Relaxed structures: P-62m Pd2Si(10-10) on P63cm GdInO3(11-20)

6 cells of Pd2Si(10-10) on 1 of GdInO3(11-20), with [0001] along [1-100]; the film is strained by +4.6% and −4.9% in the plane and +0.7% along its normal. The learned potential PET-MAD placed the film on the substrate, for up to three pairs of terminations. DFT then relaxed up to 6 Å on each side of the interface, with the rest of the substrate held and the rest of the film rigid, and the same atoms of each slab alone.

The strained slab of P-62m Pd2Si(10-10) alone (108 Pd and 54 Si atoms), relaxed in r2SCAN+rVV10:
162
Lattice="10.9525 0 0 0 12.2973 0 0 0 28.8" pbc="T T F"
Pd 0.007 4.031 6.66
Pd 3.658 4.031 6.66
Pd 7.309 4.031 6.66
Pd 0.007 10.18 6.66
Pd 3.658 10.18 6.66
Pd 7.309 10.18 6.66
Si 1.833 5.599 6.813
Si 5.484 5.599 6.813
Si 9.134 5.599 6.813
Si 1.833 11.748 6.813
Si 5.484 11.748 6.813
Si 9.134 11.748 6.813
Pd 1.833 1.892 7.143
Pd 5.484 1.892 7.143
Pd 9.134 1.892 7.143
Pd 1.833 8.041 7.143
Pd 5.484 8.041 7.143
Pd 9.135 8.041 7.143
Pd 0.008 0.167 8.212
Pd 3.658 0.167 8.212
Pd 7.309 0.167 8.212
Pd 0.008 6.315 8.212
Pd 3.658 6.315 8.212
Pd 7.309 6.315 8.212
Si 0.008 2.538 8.57
Si 3.658 2.538 8.57
Si 7.309 2.538 8.57
Si 0.008 8.687 8.57
Si 3.658 8.687 8.57
Si 7.309 8.687 8.57
Pd 1.833 4.313 8.967
Pd 5.484 4.313 8.967
Pd 9.135 4.313 8.967
Pd 1.833 10.462 8.967
Pd 5.484 10.462 8.967
Pd 9.135 10.462 8.967
Pd 1.833 1.051 10.19
Pd 5.484 1.051 10.19
Pd 9.135 1.051 10.19
Pd 1.833 7.2 10.19
Pd 5.484 7.2 10.19
Pd 9.135 7.2 10.19
Si 0.009 5.469 10.475
Si 3.659 5.469 10.475
Si 7.31 5.469 10.475
Si 0.009 11.617 10.475
Si 3.659 11.617 10.475
Si 7.31 11.617 10.475
Pd 0.008 3.155 10.863
Pd 3.659 3.155 10.863
Pd 7.309 3.155 10.863
Pd 0.008 9.303 10.863
Pd 3.659 9.303 10.863
Pd 7.309 9.303 10.863
Pd 0.006 0.746 12.359
Pd 3.657 0.746 12.359
Pd 7.308 0.746 12.359
Si 1.834 2.359 12.359
Si 5.484 2.359 12.359
Si 9.135 2.359 12.359
Pd 1.832 4.803 12.358
Pd 5.483 4.803 12.358
Pd 9.134 4.803 12.358
Pd 0.006 6.894 12.359
Pd 3.657 6.894 12.359
Pd 7.308 6.894 12.359
Si 1.834 8.508 12.359
Si 5.484 8.508 12.359
Si 9.135 8.508 12.359
Pd 1.832 10.952 12.358
Pd 5.483 10.952 12.358
Pd 9.134 10.952 12.358
Pd 0.007 3.166 13.832
Pd 3.658 3.166 13.832
Pd 7.309 3.166 13.832
Pd 0.007 9.315 13.832
Pd 3.658 9.315 13.832
Pd 7.309 9.315 13.832
Si 0.004 5.465 14.261
Si 3.655 5.465 14.261
Si 7.306 5.465 14.261
Si 0.004 11.614 14.261
Si 3.655 11.614 14.261
Si 7.306 11.614 14.261
Pd 1.833 1.102 14.572
Pd 5.483 1.102 14.572
Pd 9.134 1.102 14.572
Pd 1.833 7.25 14.572
Pd 5.483 7.25 14.572
Pd 9.134 7.25 14.572
Pd 1.833 4.174 15.782
Pd 5.484 4.174 15.782
Pd 9.135 4.174 15.782
Pd 1.833 10.322 15.782
Pd 5.484 10.322 15.782
Pd 9.135 10.322 15.782
Si 0.005 2.39 16.094
Si 3.656 2.39 16.094
Si 7.307 2.39 16.094
Si 0.005 8.539 16.094
Si 3.656 8.539 16.094
Si 7.307 8.539 16.094
Pd 0.009 0.089 16.522
Pd 3.66 0.089 16.522
Pd 7.311 0.089 16.522
Pd 0.009 6.237 16.522
Pd 3.66 6.237 16.522
Pd 7.311 6.237 16.522
Pd 1.833 1.748 17.912
Pd 5.484 1.748 17.912
Pd 9.134 1.748 17.912
Pd 1.833 7.896 17.912
Pd 5.484 7.896 17.912
Pd 9.134 7.896 17.912
Pd 0.007 3.822 18.014
Pd 3.657 3.822 18.014
Pd 7.308 3.822 18.014
Si 1.833 5.433 17.97
Si 5.484 5.433 17.97
Si 9.135 5.433 17.97
Pd 0.007 9.97 18.014
Pd 3.657 9.97 18.014
Pd 7.308 9.97 18.014
Si 1.833 11.581 17.97
Si 5.484 11.581 17.97
Si 9.135 11.581 17.97
Pd 0.007 0.143 19.39
Pd 3.658 0.143 19.39
Pd 7.309 0.143 19.39
Pd 0.007 6.292 19.39
Pd 3.658 6.292 19.39
Pd 7.309 6.292 19.39
Si 0.004 2.42 19.926
Si 3.655 2.42 19.926
Si 7.305 2.42 19.926
Si 0.004 8.569 19.926
Si 3.655 8.569 19.926
Si 7.305 8.569 19.926
Pd 1.831 4.251 20.224
Pd 5.481 4.251 20.224
Pd 9.132 4.251 20.224
Pd 1.831 10.399 20.224
Pd 5.481 10.399 20.224
Pd 9.132 10.399 20.224
Pd 1.835 0.939 21.363
Pd 5.485 0.939 21.363
Pd 9.136 0.939 21.363
Pd 1.835 7.087 21.363
Pd 5.485 7.087 21.363
Pd 9.136 7.087 21.363
Si 0.009 5.435 21.644
Si 3.659 5.435 21.644
Si 7.31 5.435 21.644
Si 0.009 11.584 21.644
Si 3.659 11.584 21.644
Si 7.31 11.584 21.644
Pd 0.004 3.098 22.102
Pd 3.654 3.098 22.102
Pd 7.305 3.098 22.102
Pd 0.004 9.247 22.102
Pd 3.654 9.247 22.102
Pd 7.305 9.247 22.102

The interface (36 Gd, 36 In, 108 O, 108 Pd and 54 Si atoms), relaxed in r2SCAN+rVV10:
342
Lattice="10.9525 0 0 0 12.2973 0 0 0 48" pbc="T T F"
O 0.003 7.527 6.54
O 3.769 7.412 6.724
O 7.191 7.411 6.723
O 3.524 11.443 6.684
O 7.435 11.443 6.686
In 3.654 9.431 6.8
In 7.307 9.431 6.802
In 0.005 9.548 6.794
O 0.003 11.552 6.83
O 1.835 2.772 7.724
O 9.123 2.772 7.726
Gd 1.866 0.413 7.789
Gd 9.09 0.413 7.789
O 5.478 3.892 7.758
Gd 5.479 6.188 7.758
Gd 1.792 6.724 7.788
Gd 9.167 6.723 7.788
O 1.825 9.138 7.825
O 9.137 9.137 7.826
O 5.479 9.775 7.832
Gd 5.478 12.138 7.836
O 0.003 5.42 8.496
O 3.878 1.168 8.644
O 7.076 1.169 8.643
In 0.002 3.266 8.596
In 3.65 3.323 8.602
In 7.306 3.324 8.602
O 3.415 5.459 8.775
O 7.542 5.459 8.775
O 0.002 1.105 8.907
O 5.477 7.318 9.644
O 2.017 11.567 9.729
O 8.938 11.568 9.728
O 1.647 7.374 9.909
O 9.309 7.374 9.91
In 5.478 9.425 9.889
In 1.832 9.492 9.878
In 9.124 9.492 9.878
O 5.479 11.514 10.015
Gd 0.001 0.019 10.835
Gd 3.659 0.497 10.834
Gd 7.295 0.497 10.833
O 3.65 2.997 10.786
O 7.303 2.997 10.786
O 0 3.683 10.776
Gd 0.001 6.076 10.825
Gd 3.638 6.527 10.828
Gd 7.316 6.528 10.828
O 3.647 9.078 10.839
O 7.309 9.077 10.838
O 0.001 9.889 10.836
O 5.476 5.388 11.672
O 1.672 1.216 11.767
O 9.28 1.216 11.767
In 1.826 3.312 11.856
In 5.476 3.312 11.854
In 9.126 3.312 11.856
O 1.984 5.388 11.947
O 8.968 5.388 11.947
O 5.476 1.216 12.032
O 0 7.364 12.733
O 3.492 11.536 12.818
O 7.461 11.536 12.818
In 0 9.46 12.911
In 3.65 9.46 12.909
In 7.303 9.46 12.909
O 3.804 7.364 12.998
O 7.149 7.364 12.998
O 0 11.536 13.093
Gd 1.825 0.435 13.963
Gd 9.127 0.435 13.963
O 1.825 2.973 13.963
O 9.127 2.973 13.963
O 5.476 3.688 13.963
Gd 5.476 6.125 13.963
Gd 1.825 6.583 13.963
Gd 9.127 6.583 13.963
O 1.825 9.122 13.963
O 9.127 9.122 13.963
O 5.476 9.837 13.963
Gd 5.476 12.274 13.963
O 0 5.388 14.834
O 3.804 1.216 14.929
O 7.149 1.216 14.929
In 0 3.312 15.016
In 3.65 3.312 15.018
In 7.303 3.312 15.018
O 3.492 5.388 15.109
O 7.461 5.388 15.109
O 0 1.216 15.194
O 5.476 7.364 15.895
O 1.984 11.536 15.979
O 8.968 11.536 15.979
In 1.826 9.46 16.071
In 5.476 9.46 16.072
In 9.126 9.46 16.071
O 1.672 7.364 16.16
O 9.28 7.364 16.16
O 5.476 11.536 16.255
Gd 3.651 0.435 17.125
Gd 7.302 0.435 17.125
O 3.651 2.973 17.125
O 7.302 2.973 17.125
O 0 3.688 17.125
Gd 0 6.125 17.125
Gd 3.651 6.583 17.125
Gd 7.302 6.583 17.125
O 3.651 9.122 17.125
O 7.302 9.122 17.125
O 0 9.837 17.125
Gd 0 12.274 17.125
O 5.476 5.388 17.995
O 1.672 1.216 18.091
O 9.28 1.216 18.091
In 1.826 3.312 18.18
In 5.476 3.312 18.178
In 9.126 3.312 18.18
O 1.984 5.388 18.271
O 8.968 5.388 18.271
O 5.476 1.216 18.356
O 0 7.364 19.056
O 3.492 11.536 19.141
O 7.461 11.536 19.141
In 0 9.46 19.234
In 3.65 9.46 19.232
In 7.303 9.46 19.232
O 3.804 7.364 19.321
O 7.149 7.364 19.321
O 0 11.539 19.405
Gd 5.476 6.09 20.227
Gd 1.825 6.611 20.227
Gd 9.127 6.611 20.227
Gd 1.831 0.415 20.285
Gd 9.122 0.415 20.286
O 1.844 2.934 20.295
O 9.109 2.934 20.295
O 5.476 3.646 20.3
O 1.824 9.098 20.292
O 9.128 9.098 20.292
O 5.476 9.783 20.301
Gd 5.476 12.231 20.295
O 0 5.352 21.119
In 0 3.267 21.327
O 3.47 5.411 21.291
O 7.483 5.411 21.29
O 3.813 1.209 21.39
O 7.141 1.209 21.39
In 3.65 3.311 21.375
In 7.303 3.311 21.375
O 0 1.164 21.491
O 2.022 11.467 22.235
O 8.931 11.466 22.235
O 5.477 7.109 22.252
O 1.653 7.241 22.453
O 9.3 7.241 22.453
In 5.477 9.278 22.456
In 1.832 9.384 22.461
In 9.121 9.383 22.462
O 5.477 11.374 22.535
Gd 0.001 6.106 23.291
Gd 3.613 6.463 23.3
Gd 7.341 6.462 23.3
O 0 9.862 23.315
Gd 3.674 0.196 23.4
Gd 7.28 0.196 23.401
O 0.001 3.785 23.402
O 3.644 3.813 23.444
O 7.31 3.813 23.444
O 3.648 8.856 23.351
O 7.305 8.856 23.352
Gd 0.001 12.211 23.35
O 1.767 1.267 24.006
O 9.187 1.268 24.005
O 5.477 1.417 24.001
In 1.834 3.331 24.535
In 9.12 3.332 24.535
In 5.477 3.456 24.543
O 1.84 5.713 24.83
O 9.115 5.712 24.83
O 5.478 5.807 24.808
Pd 1.893 7.941 26.197
Pd 9.056 7.945 26.199
Pd 5.49 7.99 26.22
Pd 1.778 1.372 26.279
Pd 5.477 1.421 26.255
Pd 9.184 1.375 26.278
Si 1.84 5.544 26.503
Si 9.117 5.546 26.504
Si 5.48 5.586 26.487
Si 1.791 11.371 26.644
Si 5.474 11.428 26.63
Si 9.174 11.376 26.644
Pd 0.004 3.72 26.734
Pd 3.655 3.709 26.751
Pd 7.301 3.706 26.752
Pd 0.003 9.827 26.813
Pd 3.656 9.948 26.778
Pd 7.304 9.965 26.773
Pd 0.002 6.472 27.895
Pd 3.668 6.457 27.916
Pd 7.292 6.454 27.919
Pd 3.65 0.327 28.134
Pd 7.309 0.331 28.134
Pd 0.004 0.288 28.157
Si 1.821 2.115 28.439
Si 5.479 2.115 28.436
Si 9.138 2.115 28.44
Si 1.82 8.257 28.418
Si 5.478 8.266 28.442
Si 9.141 8.258 28.42
Pd 9.137 4.432 28.75
Pd 1.823 4.433 28.75
Pd 5.478 4.431 28.752
Pd 1.831 10.524 28.888
Pd 5.48 10.541 28.874
Pd 9.128 10.525 28.888
Pd 0.004 2.772 30.169
Pd 3.652 2.772 30.156
Pd 7.307 2.771 30.155
Si 3.653 5.187 30.249
Si 7.305 5.187 30.249
Pd 1.83 0.656 30.329
Pd 5.479 0.659 30.326
Pd 9.13 0.656 30.329
Si 0.003 5.193 30.25
Pd 1.83 6.79 30.258
Pd 5.479 6.785 30.268
Pd 9.129 6.789 30.259
Pd 0.003 8.88 30.32
Pd 3.658 8.884 30.297
Pd 7.301 8.885 30.294
Si 0.003 11.332 30.325
Si 3.655 11.339 30.312
Si 7.304 11.339 30.311
Pd 1.829 4.367 31.76
Pd 5.48 4.367 31.76
Pd 9.13 4.367 31.76
Pd 1.829 10.515 31.76
Pd 5.48 10.515 31.76
Pd 9.13 10.515 31.76
Si 1.826 2.067 32.19
Si 5.477 2.067 32.19
Si 9.127 2.067 32.19
Si 1.826 8.216 32.19
Si 5.477 8.216 32.19
Si 9.127 8.216 32.19
Pd 0.003 0.283 32.501
Pd 3.654 0.283 32.501
Pd 7.305 0.283 32.501
Pd 0.003 6.431 32.501
Pd 3.654 6.431 32.501
Pd 7.305 6.431 32.501
Pd 0.004 3.359 33.711
Pd 3.655 3.359 33.711
Pd 7.306 3.359 33.711
Pd 0.004 9.508 33.711
Pd 3.655 9.508 33.711
Pd 7.306 9.508 33.711
Si 1.827 5.143 34.023
Si 5.478 5.143 34.023
Si 9.129 5.143 34.023
Si 1.827 11.291 34.023
Si 5.478 11.291 34.023
Si 9.129 11.291 34.023
Pd 1.831 1.296 34.45
Pd 5.481 1.296 34.45
Pd 9.132 1.296 34.45
Pd 1.831 7.444 34.45
Pd 5.481 7.444 34.45
Pd 9.132 7.444 34.45
Si 0.004 2.1 35.924
Si 3.655 2.1 35.924
Si 7.306 2.1 35.924
Pd 1.828 3.713 35.924
Pd 5.479 3.713 35.924
Pd 9.13 3.713 35.924
Pd 0.003 5.804 35.923
Pd 3.654 5.804 35.923
Pd 7.305 5.804 35.923
Si 0.004 8.248 35.924
Si 3.655 8.248 35.924
Si 7.306 8.248 35.924
Pd 1.828 9.861 35.924
Pd 5.479 9.861 35.924
Pd 9.13 9.861 35.924
Pd 0.003 11.953 35.923
Pd 3.654 11.953 35.923
Pd 7.305 11.953 35.923
Pd 1.828 1.298 37.414
Pd 5.479 1.298 37.414
Pd 9.13 1.298 37.414
Pd 1.828 7.447 37.414
Pd 5.479 7.447 37.414
Pd 9.13 7.447 37.414
Si 1.828 5.132 37.806
Si 5.479 5.132 37.806
Si 9.13 5.132 37.806
Si 1.828 11.28 37.806
Si 5.479 11.28 37.806
Si 9.13 11.28 37.806
Pd 0.003 3.402 38.08
Pd 3.654 3.402 38.08
Pd 7.305 3.402 38.08
Pd 0.003 9.55 38.08
Pd 3.654 9.55 38.08
Pd 7.305 9.55 38.08
Pd 0.003 0.149 39.284
Pd 3.653 0.149 39.284
Pd 7.304 0.149 39.284
Pd 0.003 6.298 39.284
Pd 3.653 6.298 39.284
Pd 7.304 6.298 39.284
Si 1.828 1.928 39.703
Si 5.479 1.928 39.703
Si 9.13 1.928 39.703
Si 1.828 8.076 39.703
Si 5.479 8.076 39.703
Si 9.13 8.076 39.703
Pd 1.828 4.28 40.057
Pd 5.479 4.28 40.057
Pd 9.13 4.28 40.057
Pd 1.828 10.429 40.057
Pd 5.479 10.429 40.057
Pd 9.13 10.429 40.057
Pd 0.003 2.552 41.15
Pd 3.654 2.552 41.15
Pd 7.305 2.552 41.15
Pd 0.003 8.701 41.15
Pd 3.654 8.701 41.15
Pd 7.305 8.701 41.15
Si 0.004 5.02 41.465
Si 3.654 5.02 41.465
Si 7.305 5.02 41.465
Si 0.004 11.169 41.465
Si 3.654 11.169 41.465
Si 7.305 11.169 41.465
Pd 1.827 0.417 41.585
Pd 5.478 0.417 41.585
Pd 9.129 0.417 41.585
Pd 1.827 6.566 41.585
Pd 5.478 6.566 41.585
Pd 9.129 6.566 41.585

The strained slab of P-62m Pd2Si(10-10) alone (108 Pd and 54 Si atoms), relaxed in r2SCAN+rVV10:
162
Lattice="10.9525 0 0 0 12.2973 0 0 0 28.8" pbc="T T F"
Pd 1.812 1.339 6.692
Pd 5.587 1.335 6.707
Pd 9.051 1.33 6.714
Pd 1.874 7.478 6.722
Pd 5.4 7.487 6.706
Pd 9.174 7.489 6.7
Si 1.847 5.146 7.167
Si 5.45 5.172 7.167
Si 9.153 5.178 7.163
Si 1.822 11.327 7.158
Si 5.519 11.315 7.166
Si 9.106 11.302 7.166
Pd 0 3.495 7.394
Pd 3.666 3.459 7.404
Pd 7.306 3.588 7.371
Pd 7.303 9.606 7.403
Pd 0.007 9.676 7.384
Pd 3.66 9.722 7.373
Pd 3.675 0.225 8.568
Pd 7.313 0.194 8.617
Pd 10.937 0.21 8.574
Pd 0.025 6.345 8.583
Pd 3.649 6.342 8.607
Pd 7.3 6.379 8.575
Si 1.828 2.029 8.864
Si 5.467 2.036 8.874
Si 9.15 2.039 8.878
Si 1.82 8.19 8.884
Si 5.489 8.183 8.875
Si 9.142 8.18 8.87
Pd 1.834 4.297 9.412
Pd 5.482 4.309 9.409
Pd 9.134 4.314 9.404
Pd 9.132 10.45 9.411
Pd 1.832 10.469 9.4
Pd 5.484 10.455 9.41
Pd 1.831 0.64 10.784
Pd 5.482 0.64 10.797
Pd 9.136 0.639 10.8
Si 0.008 5.168 10.824
Si 3.656 5.166 10.83
Si 7.309 5.176 10.818
Pd 1.83 6.787 10.801
Pd 5.481 6.788 10.796
Pd 9.138 6.788 10.789
Si 0.006 11.322 10.821
Si 3.658 11.324 10.818
Si 7.309 11.315 10.832
Pd 0.006 2.719 10.923
Pd 3.657 2.716 10.933
Pd 7.309 2.721 10.896
Pd 0.009 8.871 10.905
Pd 3.654 8.871 10.894
Pd 7.308 8.864 10.93
Pd 1.833 4.383 12.288
Pd 5.483 4.383 12.288
Pd 9.134 4.383 12.288
Pd 1.833 10.531 12.288
Pd 5.483 10.531 12.288
Pd 9.134 10.531 12.288
Si 1.829 2.083 12.717
Si 5.48 2.083 12.717
Si 9.131 2.083 12.717
Si 1.829 8.232 12.717
Si 5.48 8.232 12.717
Si 9.131 8.232 12.717
Pd 0.007 0.298 13.029
Pd 3.658 0.298 13.029
Pd 7.309 0.298 13.029
Pd 0.007 6.447 13.029
Pd 3.658 6.447 13.029
Pd 7.309 6.447 13.029
Pd 0.008 3.375 14.239
Pd 3.658 3.375 14.239
Pd 7.309 3.375 14.239
Pd 0.008 9.524 14.239
Pd 3.658 9.524 14.239
Pd 7.309 9.524 14.239
Si 1.831 5.158 14.55
Si 5.481 5.158 14.55
Si 9.132 5.158 14.55
Si 1.831 11.307 14.55
Si 5.481 11.307 14.55
Si 9.132 11.307 14.55
Pd 1.834 1.312 14.978
Pd 5.485 1.312 14.978
Pd 9.136 1.312 14.978
Pd 1.834 7.46 14.978
Pd 5.485 7.46 14.978
Pd 9.136 7.46 14.978
Si 0.008 2.116 16.452
Si 3.659 2.116 16.452
Si 7.31 2.116 16.452
Pd 1.832 3.729 16.452
Pd 5.483 3.729 16.452
Pd 9.133 3.729 16.452
Pd 0.007 5.82 16.451
Pd 3.658 5.82 16.451
Pd 7.309 5.82 16.451
Si 0.008 8.264 16.452
Si 3.659 8.264 16.452
Si 7.31 8.264 16.452
Pd 1.832 9.877 16.452
Pd 5.483 9.877 16.452
Pd 9.133 9.877 16.452
Pd 0.007 11.969 16.451
Pd 3.658 11.969 16.451
Pd 7.309 11.969 16.451
Pd 1.832 1.314 17.942
Pd 5.483 1.314 17.942
Pd 9.134 1.314 17.942
Pd 1.832 7.463 17.942
Pd 5.483 7.463 17.942
Pd 9.134 7.463 17.942
Si 1.832 5.147 18.333
Si 5.483 5.147 18.333
Si 9.134 5.147 18.333
Si 1.832 11.296 18.333
Si 5.483 11.296 18.333
Si 9.134 11.296 18.333
Pd 0.007 3.418 18.608
Pd 3.657 3.418 18.608
Pd 7.308 3.418 18.608
Pd 0.007 9.566 18.608
Pd 3.657 9.566 18.608
Pd 7.308 9.566 18.608
Pd 0.006 0.165 19.812
Pd 3.657 0.165 19.812
Pd 7.308 0.165 19.812
Pd 0.006 6.314 19.812
Pd 3.657 6.314 19.812
Pd 7.308 6.314 19.812
Si 1.832 1.944 20.231
Si 5.483 1.944 20.231
Si 9.133 1.944 20.231
Si 1.832 8.092 20.231
Si 5.483 8.092 20.231
Si 9.133 8.092 20.231
Pd 1.832 4.296 20.585
Pd 5.483 4.296 20.585
Pd 9.134 4.296 20.585
Pd 1.832 10.445 20.585
Pd 5.483 10.445 20.585
Pd 9.134 10.445 20.585
Pd 0.007 2.568 21.677
Pd 3.658 2.568 21.677
Pd 7.309 2.568 21.677
Pd 0.007 8.717 21.677
Pd 3.658 8.717 21.677
Pd 7.309 8.717 21.677
Si 0.007 5.036 21.993
Si 3.658 5.036 21.993
Si 7.309 5.036 21.993
Si 0.007 11.185 21.993
Si 3.658 11.185 21.993
Si 7.309 11.185 21.993
Pd 1.831 0.433 22.113
Pd 5.482 0.433 22.113
Pd 9.133 0.433 22.113
Pd 1.831 6.582 22.113
Pd 5.482 6.582 22.113
Pd 9.133 6.582 22.113
